Relaxed structures from a DFT study of a free-standing (101) film of 6 cation layers cut from tetragonal (P42/nmc) HfO2; indexed on a 3.6 × 3.6 × 5.2 Å cell, bare, doped with 2 Dy for Hf and 1 O vacancy per 45 Å² cell

They can include metastable forms, forms that only their symmetry keeps from distorting, and reference structures, such as a clean host or a free molecule. Many lattices were held, and may come from another functional. Learned potentials proposed many of the starting structures, and made any amorphous part.

A film (2 Dy, 22 Hf and 47 O atoms), relaxed in r2SCAN+rVV10:
71
Lattice="7.1306 0 0 3.5653 6.2695 0 0 0 30.7" pbc="T T F"
O 7.67 5.953 6.987
O 7.147 0.285 7.081
O 5.148 3.469 7.203
O 8.922 3.443 7.612
Hf 5.237 1.092 7.865
Hf 6.91 4.355 7.944
Hf 3.563 4.6 7.993
Hf 1.469 1.425 8.195
O 5.356 5.679 8.655
O 3.509 1.624 8.782
O 6.829 2.301 8.753
O 9.377 5.867 9.137
O 4.027 3.967 9.884
O 7.154 4.533 9.963
O 1.481 1.422 10.265
Hf 5.238 5.498 10.814
O 5.315 1.552 10.918
Hf 3.345 2.303 10.893
Hf 7.015 2.649 10.998
Hf 8.695 5.712 11.095
O 3.269 0.274 11.644
O 8.913 3.687 11.571
O 3.54 5.874 11.77
O 5.806 3.957 12.06
O 7.607 1.982 12.856
O 3.585 2.539 12.93
O 8.637 5.72 13.24
Hf 8.826 3.524 13.756
Hf 6.915 0.332 13.88
O 5.338 5.855 13.886
Hf 3.484 0.662 13.97
Hf 5.139 3.739 14.05
O 5.362 1.725 14.547
O 3.292 4.561 14.6
O 7.118 3.912 14.711
O 2.256 1.984 15.023
O 4.068 0.019 15.831
O 7.153 0.563 15.902
O 5.088 3.746 16.201
Hf 5.276 1.548 16.75
O 8.909 3.893 16.816
Hf 6.93 4.627 16.813
Hf 3.49 4.952 16.937
Hf 1.607 1.788 17.002
O 5.387 6.025 17.465
O 6.884 2.597 17.56
O 3.564 1.95 17.687
O 5.865 0.011 18.014
O 4.033 4.338 18.812
O 7.18 4.867 18.848
O 1.55 1.795 19.171
Hf 5.303 5.888 19.611
O 5.366 1.905 19.752
Hf 3.41 2.631 19.866
Hf 7.062 3.022 19.855
Hf 8.808 6.051 20.03
O 3.348 0.545 20.548
O 8.97 3.98 20.454
O 0.148 0.155 20.711
O 5.719 4.382 20.904
O 7.156 2.59 21.832
O 3.682 2.742 21.909
O 8.872 5.979 22.093
Dy 8.932 3.794 22.731
Hf 7.064 0.706 22.784
Hf 5.439 3.703 22.817
Dy 3.625 0.712 23.024
O 3.934 5.006 23.365
O 1.648 1.509 23.51
O 6.964 4.768 23.55
O 5.523 1.794 23.713

A film (2 Dy, 22 Hf and 47 O atoms), relaxed in r2SCAN+rVV10:
71
Lattice="7.1306 0 0 3.5653 6.2695 0 0 0 30.4" pbc="T T F"
O 3.575 0.298 6.995
O 7.167 0.297 7.002
O 5.367 3.715 7.185
O 8.937 3.731 7.177
Hf 3.584 4.669 7.814
Hf 7.155 4.67 7.817
Hf 1.802 1.432 7.909
Hf 5.367 1.466 7.919
O 3.58 2.346 8.497
O 7.157 2.353 8.489
O 5.375 5.832 8.727
O 8.93 5.843 8.711
O 3.583 4.473 9.878
O 7.157 4.471 9.885
O 1.8 1.673 10.126
O 5.372 1.69 10.111
Hf 3.582 2.584 10.715
Hf 7.156 2.583 10.714
Hf 5.369 5.688 10.781
Hf 8.935 5.674 10.757
O 3.598 0.294 11.351
O 7.141 0.287 11.36
O 5.364 3.79 11.596
O 8.941 3.794 11.599
O 3.575 2.397 12.799
O 7.163 2.4 12.793
O 5.373 5.929 13.063
O 8.932 5.883 13.09
Hf 3.598 0.521 13.656
Hf 7.141 0.521 13.657
Hf 5.37 3.624 13.663
Hf 8.936 3.664 13.688
O 3.617 4.503 14.274
O 7.123 4.498 14.281
O 1.799 1.751 14.519
O 5.374 1.761 14.51
O 3.665 0.344 15.728
O 7.073 0.34 15.732
O 8.937 3.966 15.945
O 5.369 3.803 16.021
Hf 1.805 1.551 16.533
Hf 5.37 1.598 16.608
Hf 3.611 4.718 16.607
Hf 7.13 4.719 16.605
O 3.513 2.494 17.126
O 7.227 2.495 17.127
O 5.371 5.939 17.317
O 8.931 5.972 17.571
O 1.807 1.646 18.827
O 5.368 2.127 18.772
O 3.779 4.553 18.767
O 6.96 4.554 18.767
Hf 7.21 2.587 19.448
Hf 3.53 2.588 19.453
Hf 5.371 5.899 19.464
Hf 8.935 5.662 19.61
O 3.657 0.511 20.032
O 7.085 0.509 20.022
O 8.932 3.707 20.262
O 3.948 2.79 21.386
O 6.77 2.775 21.374
O 5.37 5.472 21.463
O 8.941 5.774 21.67
Dy 3.626 0.606 22.44
Dy 7.117 0.615 22.438
Hf 8.954 3.8 22.456
Hf 5.376 3.64 22.673
O 1.807 1.82 22.933
O 3.533 4.546 23.313
O 7.222 4.538 23.3
O 5.37 1.735 23.405

A film (2 Dy, 22 Hf and 47 O atoms), relaxed in r2SCAN+rVV10:
71
Lattice="7.1306 0 0 3.5653 6.2695 0 0 0 31.5" pbc="T T F"
O 8.399 4.892 7.014
O 5.252 4.154 7.422
O 6.673 1.094 7.457
O 3.365 0.879 7.817
Hf 3.008 5.253 7.917
Hf 4.962 2.298 8.14
O 2.979 3.238 8.3
Hf 6.901 5.135 8.302
Hf 1.49 1.752 8.385
O 7.163 3.094 8.987
O 4.774 6.112 9.031
O 8.849 5.73 9.363
O 4.89 2.453 10.105
O 1.872 1.877 10.456
O 6.667 5.055 10.534
Hf 6.855 2.94 11.036
O 3.571 4.797 11.168
Hf 5.067 6.196 11.19
O 6.725 0.969 11.414
Hf 8.805 5.775 11.368
Hf 3.436 2.843 11.559
O 3.743 0.766 12.065
O 8.485 3.811 12.064
O 5.404 3.344 12.439
O 1.492 0.121 13.215
O 3.191 2.715 13.633
O 9.136 5.847 13.606
Hf 3.452 0.596 14.124
O 7.299 2.482 14.251
Hf 8.779 3.924 14.337
Hf 5.397 3.463 14.453
O 6.879 4.905 14.527
Hf 7.179 0.513 14.631
O 5.041 1.537 15.169
O 3.869 4.68 15.16
O 2.009 1.016 15.54
O 8.78 4.057 16.335
O 6.903 0.374 16.705
O 5.707 3.552 16.703
O 3.894 0.174 17.318
Hf 3.596 4.551 17.256
Hf 5.388 1.613 17.384
Hf 1.994 1.14 17.545
O 3.481 2.589 17.737
Hf 7.322 4.486 17.749
O 7.574 2.367 18.186
O 5.193 5.501 18.284
O 9.271 4.975 18.66
O 5.433 1.625 19.402
O 2.202 1.244 19.799
O 7.033 4.305 19.794
Hf 7.34 2.202 20.284
O 3.995 4.148 20.388
Hf 5.531 5.545 20.572
Hf 3.919 2.165 20.679
Hf 9.192 5.123 20.711
O 7.225 0.283 21.048
O 3.994 0.089 21.218
O 8.82 3.169 21.427
O 5.961 2.645 21.687
O 5.528 5.254 22.598
O 3.734 2.268 22.678
O 9.248 5.229 22.808
Dy 3.824 0.107 23.469
Hf 5.516 3.192 23.578
Hf 2.125 3.26 23.582
Dy 3.811 6.259 23.721
O 1.905 1.34 24.224
O 7.353 3.895 24.15
O 5.655 1.314 24.29
O 3.824 4.1 24.486

A film (2 Dy, 22 Hf and 47 O atoms), relaxed in r2SCAN+rVV10:
71
Lattice="7.1306 0 0 3.5653 6.2695 0 0 0 30.4" pbc="T T F"
O 3.518 0.279 7.012
O 7.086 0.282 6.99
O 5.313 3.699 7.187
O 8.86 3.711 7.178
Hf 7.088 4.649 7.813
Hf 3.519 4.655 7.824
Hf 1.741 1.423 7.914
Hf 5.305 1.438 7.92
O 3.516 2.348 8.475
O 7.093 2.318 8.515
O 5.285 5.818 8.722
O 8.885 5.819 8.721
O 3.527 4.45 9.901
O 7.08 4.458 9.871
O 1.757 1.654 10.124
O 5.288 1.671 10.111
Hf 3.519 2.565 10.713
Hf 7.091 2.561 10.717
Hf 5.307 5.664 10.776
Hf 8.869 5.658 10.768
O 7.078 0.299 11.32
O 3.532 0.251 11.388
O 5.331 3.764 11.604
O 8.84 3.773 11.595
O 3.499 2.388 12.775
O 7.108 2.377 12.828
O 5.277 5.896 13.061
O 8.9 5.865 13.089
Hf 7.085 0.505 13.648
Hf 3.529 0.498 13.665
Hf 5.308 3.613 13.67
Hf 8.869 3.621 13.687
O 7.068 4.522 14.225
O 3.542 4.435 14.339
O 1.802 1.721 14.539
O 5.243 1.743 14.511
O 7.057 0.361 15.668
O 3.571 0.315 15.772
O 5.366 3.792 16.034
O 8.812 3.852 15.961
Hf 1.739 1.565 16.573
Hf 5.3 1.585 16.596
Hf 3.526 4.708 16.582
Hf 7.084 4.72 16.606
O 3.488 2.504 17.13
O 7.119 2.378 17.299
O 5.208 5.949 17.382
O 9.016 5.934 17.414
O 7.174 4.686 18.676
O 3.45 4.512 18.759
O 5.131 1.634 18.906
O 1.909 1.706 19.166
Hf 8.875 5.752 19.443
Dy 7.077 2.619 19.629
Dy 5.343 5.795 19.591
Hf 3.569 2.688 19.681
O 5.292 3.755 20.464
O 6.853 0.338 20.572
O 3.809 0.222 20.665
O 8.882 3.992 20.684
O 3.61 2.538 21.854
O 6.962 2.559 22.018
O 5.288 5.772 21.996
Hf 5.29 3.813 22.416
Hf 3.471 0.527 22.62
Hf 7.139 0.559 22.596
Hf 8.849 3.55 22.634
O 3.34 4.726 23.203
O 7.258 4.758 23.223
O 5.301 0.901 23.344
O 1.754 1.586 23.41

A film (2 Dy, 22 Hf and 47 O atoms), relaxed in r2SCAN+rVV10:
71
Lattice="7.1306 0 0 3.5653 6.2695 0 0 0 30.4" pbc="T T F"
O 3.594 0.28 7.01
O 7.165 0.285 6.994
O 5.377 3.709 7.18
O 8.926 3.702 7.186
Hf 3.588 4.655 7.823
Hf 7.152 4.65 7.813
Hf 1.795 1.435 7.917
Hf 5.36 1.429 7.914
O 3.588 2.348 8.476
O 7.142 2.322 8.513
O 5.361 5.817 8.722
O 8.955 5.822 8.719
O 3.582 4.451 9.898
O 7.167 4.459 9.873
O 1.816 1.671 10.11
O 5.35 1.655 10.123
Hf 3.585 2.566 10.711
Hf 7.145 2.562 10.716
Hf 5.368 5.659 10.768
Hf 8.929 5.663 10.774
O 7.159 0.299 11.319
O 3.574 0.253 11.386
O 5.398 3.775 11.593
O 8.912 3.763 11.604
O 3.613 2.387 12.775
O 7.129 2.378 12.827
O 5.338 5.865 13.089
O 8.96 5.896 13.058
Hf 7.151 0.505 13.646
Hf 3.578 0.498 13.664
Hf 5.368 3.62 13.685
Hf 8.929 3.613 13.669
O 7.17 4.522 14.224
O 3.564 4.436 14.338
O 1.864 1.743 14.509
O 5.306 1.72 14.539
O 7.183 0.361 15.666
O 3.536 0.315 15.771
O 8.871 3.791 16.032
O 5.425 3.851 15.958
Hf 1.806 1.583 16.594
Hf 5.367 1.564 16.573
Hf 3.58 4.707 16.58
Hf 7.153 4.719 16.604
O 3.618 2.504 17.129
O 7.118 2.378 17.298
O 5.221 5.932 17.413
O 9.03 5.947 17.378
O 7.064 4.685 18.674
O 3.657 4.511 18.758
O 1.976 1.632 18.904
O 5.198 1.704 19.158
Hf 5.363 5.75 19.441
Dy 7.159 2.617 19.626
Dy 8.894 5.793 19.587
Hf 3.538 2.685 19.677
O 8.944 3.753 20.46
O 0.254 0.338 20.569
O 3.299 0.221 20.661
O 5.357 3.989 20.681
O 3.498 2.537 21.849
O 7.276 2.558 22.017
O 8.95 5.77 21.992
Hf 8.949 3.81 22.412
Hf 3.636 0.525 22.616
Hf 7.099 0.557 22.593
Hf 5.389 3.548 22.63
O 3.768 4.724 23.199
O 6.979 4.757 23.22
O 1.807 0.899 23.339
O 5.352 1.584 23.406

A film (2 Dy, 22 Hf and 47 O atoms), relaxed in r2SCAN+rVV10:
71
Lattice="7.1306 0 0 3.5653 6.2695 0 0 0 30.7" pbc="T T F"
O 4.063 5.969 6.99
O 3.54 0.301 7.085
O 8.672 3.485 7.204
O 5.316 3.46 7.62
Hf 1.63 1.108 7.867
Hf 3.302 4.371 7.947
Hf 7.087 4.617 7.997
Hf 4.993 1.44 8.199
O 8.88 5.695 8.659
O 7.034 1.641 8.785
O 3.222 2.317 8.755
O 5.771 5.884 9.14
O 7.555 3.984 9.889
O 3.545 4.55 9.966
O 5.004 1.435 10.268
Hf 8.763 5.512 10.821
O 1.709 1.569 10.926
Hf 6.869 2.322 10.897
Hf 3.41 2.664 11
Hf 5.086 5.727 11.097
O 6.793 0.294 11.641
O 5.305 3.703 11.569
O 7.06 5.887 11.771
O 9.341 3.972 12.069
O 4.007 1.995 12.858
O 7.112 2.57 12.931
O 5.025 5.731 13.243
Hf 5.218 3.537 13.762
O 8.856 5.867 13.848
Hf 3.312 0.34 13.871
Hf 6.991 0.683 13.957
Hf 8.674 3.771 14.061
O 1.764 1.739 14.533
O 6.814 4.575 14.616
O 3.52 3.912 14.744
O 5.782 2.006 15.031
O 0.381 0.04 15.805
O 3.615 0.562 15.893
O 8.634 3.806 16.222
Hf 1.658 1.584 16.68
O 5.32 3.873 16.865
Hf 3.368 4.622 16.867
Hf 7.012 4.997 16.948
Hf 5.163 1.768 17.035
O 3.288 2.552 17.557
O 8.969 5.998 17.563
O 7.13 2.045 17.686
O 2.069 0.003 17.82
O 7.299 4.633 18.954
O 3.497 4.686 18.992
O 5.051 1.671 19.224
Hf 8.905 5.82 19.727
O 1.923 1.767 19.92
Dy 7.065 2.62 19.946
Hf 3.531 2.864 20.014
Dy 5.419 5.873 19.952
O 5.307 3.818 20.767
O 6.86 0.378 20.882
O 3.89 0.13 21.029
O 9.036 4.125 21.003
O 3.684 2.567 22.171
O 7.012 2.622 22.298
O 5.329 5.813 22.331
Hf 5.333 3.852 22.736
Hf 3.527 0.562 22.94
Hf 7.184 0.615 22.9
Hf 8.908 3.603 22.939
O 3.391 4.765 23.523
O 7.315 4.791 23.553
O 5.358 0.961 23.667
O 1.795 1.641 23.71

A film (2 Dy, 22 Hf and 47 O atoms), relaxed in r2SCAN+rVV10:
71
Lattice="7.1306 0 0 3.5653 6.2695 0 0 0 30.5" pbc="T T F"
O 3.576 0.306 6.991
O 7.113 0.306 6.99
O 5.347 3.713 7.176
O 8.912 3.736 7.156
Hf 3.561 4.672 7.805
Hf 7.132 4.672 7.805
Hf 1.783 1.446 7.895
Hf 5.348 1.455 7.907
O 3.548 2.361 8.482
O 7.147 2.36 8.483
O 5.345 5.84 8.689
O 8.912 5.828 8.715
O 3.586 4.479 9.876
O 7.106 4.48 9.875
O 1.782 1.65 10.116
O 5.347 1.693 10.078
Hf 3.559 2.578 10.698
Hf 7.136 2.578 10.698
Hf 5.347 5.686 10.753
Hf 8.912 5.665 10.76
O 3.59 0.304 11.348
O 7.104 0.305 11.347
O 5.347 3.759 11.567
O 8.91 3.78 11.568
O 3.544 2.415 12.791
O 7.149 2.414 12.793
O 5.346 5.88 12.977
O 8.913 5.84 13.105
Hf 3.553 0.506 13.639
Hf 7.141 0.506 13.64
Hf 5.347 3.619 13.6
Hf 8.912 3.625 13.699
O 3.631 4.53 14.292
O 7.064 4.53 14.292
O 1.782 1.632 14.416
O 5.344 1.734 14.462
O 3.591 0.517 15.765
O 7.101 0.52 15.765
O 8.913 3.607 15.884
O 5.348 3.515 16.308
Hf 5.342 1.5 16.542
Hf 1.781 1.561 16.497
Dy 3.543 4.682 16.7
Dy 7.152 4.679 16.701
O 8.912 5.902 17.452
O 3.303 2.299 17.696
O 7.399 2.303 17.701
O 5.347 6.037 17.671
O 5.349 1.597 19.056
O 3.431 4.633 19.066
O 7.263 4.634 19.069
Hf 8.914 5.872 19.491
Hf 3.653 2.631 19.709
Hf 7.043 2.632 19.71
Hf 5.348 5.636 19.656
O 3.328 0.597 20.262
O 7.366 0.596 20.264
O 5.347 3.708 20.373
O 1.783 3.062 20.499
O 8.912 5.664 21.522
O 3.857 2.44 21.897
O 6.841 2.44 21.898
O 5.348 5.65 21.891
Hf 3.661 0.429 22.481
Hf 7.033 0.428 22.48
Hf 8.912 3.45 22.534
Hf 5.348 3.761 22.539
O 1.783 1.519 23.208
O 3.454 4.564 23.236
O 7.242 4.564 23.237
O 5.348 0.937 23.51

A film (2 Dy, 22 Hf and 47 O atoms), relaxed in r2SCAN+rVV10:
71
Lattice="7.1306 0 0 3.5653 6.2695 0 0 0 30.9" pbc="T T F"
O 6.812 1.353 7.011
O 8.822 3.79 7.122
O 3.382 0.446 7.26
O 5.29 3.736 7.627
Hf 1.461 1.626 7.897
Hf 5.057 1.518 7.985
Hf 7.157 4.726 8.031
Hf 3.403 4.473 8.228
O 8.975 5.775 8.692
O 3.254 2.508 8.788
O 4.616 6.139 8.812
O 7.542 2.91 9.124
O 6.873 5.426 9.94
O 5.287 1.625 9.999
O 3.415 4.493 10.314
O 1.899 1.473 10.899
Hf 8.767 5.737 10.873
Hf 3.637 2.486 11.025
Hf 5.106 5.665 10.957
Hf 7.122 2.428 11.06
O 5.474 3.613 11.537
O 6.903 0.402 11.596
O 8.316 3.988 11.71
O 4.184 0.775 12.142
O 3.346 3.149 13.003
O 5.465 5.762 13.042
O 7.176 2.449 13.225
O 9.051 5.475 13.701
Dy 5.335 3.498 13.838
Dy 7.198 0.444 13.928
Hf 8.758 3.515 13.956
Hf 3.683 0.22 14.092
O 6.996 4.536 14.743
O 5.197 1.494 14.853
O 2.119 1.582 14.861
O 4.094 5.983 15.911
O 9.057 4.011 16.094
O 5.163 3.594 16.348
O 3.687 0.128 16.363
Hf 7.038 4.36 16.832
Hf 1.78 1.116 16.867
Hf 5.194 1.526 16.936
O 7.19 2.206 16.878
Hf 3.526 4.546 17.193
O 3.352 2.347 17.628
O 5.475 5.562 17.981
O 9.419 6.094 18.008
O 7.698 4.098 18.802
O 5.401 2.224 19.079
O 1.548 1.547 19.231
O 3.638 4.399 19.346
Hf 3.422 2.358 19.777
Hf 8.864 5.436 19.884
O 3.604 0.261 19.981
Hf 5.195 5.793 19.994
Hf 7.086 2.583 20.073
O 6.886 0.406 20.614
O 9 3.547 20.92
O 5.895 4.125 20.993
O 4.109 2.221 21.732
O 1.789 0.199 22.101
O 8.682 5.783 22.131
O 7.206 2.406 22.234
Hf 6.881 0.393 22.689
Hf 5.415 3.49 22.884
Hf 8.76 3.732 22.935
Hf 3.525 0.727 23.009
O 3.645 4.644 23.264
O 6.996 4.624 23.676
O 5.427 1.533 23.799
O 2.398 2.137 23.889

A film (2 Dy, 22 Hf and 47 O atoms), relaxed in r2SCAN+rVV10:
71
Lattice="7.1306 0 0 3.5653 6.2695 0 0 0 30.9" pbc="T T F"
O 6.885 1.33 7.021
O 8.887 3.717 7.114
O 3.436 0.385 7.255
O 5.353 3.689 7.593
Hf 1.522 1.59 7.935
Hf 5.116 1.463 7.964
Hf 7.213 4.663 8.006
Hf 3.474 4.401 8.205
O 9.046 5.728 8.641
O 3.339 2.446 8.764
O 4.658 6.079 8.817
O 7.611 2.894 9.144
O 6.932 5.343 9.925
O 5.366 1.594 9.991
O 3.479 4.407 10.296
O 1.952 1.451 10.818
Hf 8.867 5.646 10.791
Hf 5.139 5.658 10.924
Hf 3.73 2.365 11.041
Hf 7.169 2.425 11.103
O 6.938 0.405 11.598
O 5.474 3.635 11.571
O 8.473 3.94 11.769
O 4.297 0.517 12.09
O 5.414 5.959 13.017
O 3.415 2.531 13.099
O 7.13 2.441 13.201
O 3.108 4.935 13.645
Dy 5.263 3.748 13.835
Hf 8.828 3.563 13.92
Hf 7.221 0.537 13.979
Hf 3.49 0.581 14.025
O 7.224 4.784 14.411
O 5.384 1.255 14.737
O 1.806 1.627 14.795
O 4.052 6.099 15.852
O 9.147 3.941 15.986
O 5.072 3.602 16.125
O 3.52 0.424 16.171
Dy 7.121 4.526 16.778
Hf 1.71 1.246 16.933
Hf 5.155 1.59 16.902
O 7.101 2.22 16.927
Hf 3.537 4.593 17.126
O 3.334 2.432 17.655
O 5.34 5.68 17.94
O 9.184 6.021 17.862
O 7.582 4.139 18.904
O 5.357 2.198 19.058
O 1.51 1.616 19.23
O 3.576 4.462 19.288
Hf 3.385 2.413 19.785
Hf 8.802 5.458 19.857
O 3.544 0.306 19.96
Hf 5.152 5.831 19.982
Hf 7.018 2.619 20.078
O 6.844 0.427 20.583
O 8.992 3.583 20.935
O 5.778 4.141 20.993
O 4.077 2.23 21.734
O 1.737 0.245 22.081
O 8.626 5.817 22.104
O 7.151 2.446 22.231
Hf 6.826 0.423 22.665
Hf 5.35 3.507 22.891
Hf 8.713 3.769 22.933
Hf 3.47 0.739 23.01
O 3.59 4.684 23.265
O 6.937 4.674 23.658
O 5.382 1.547 23.799
O 2.358 2.172 23.879
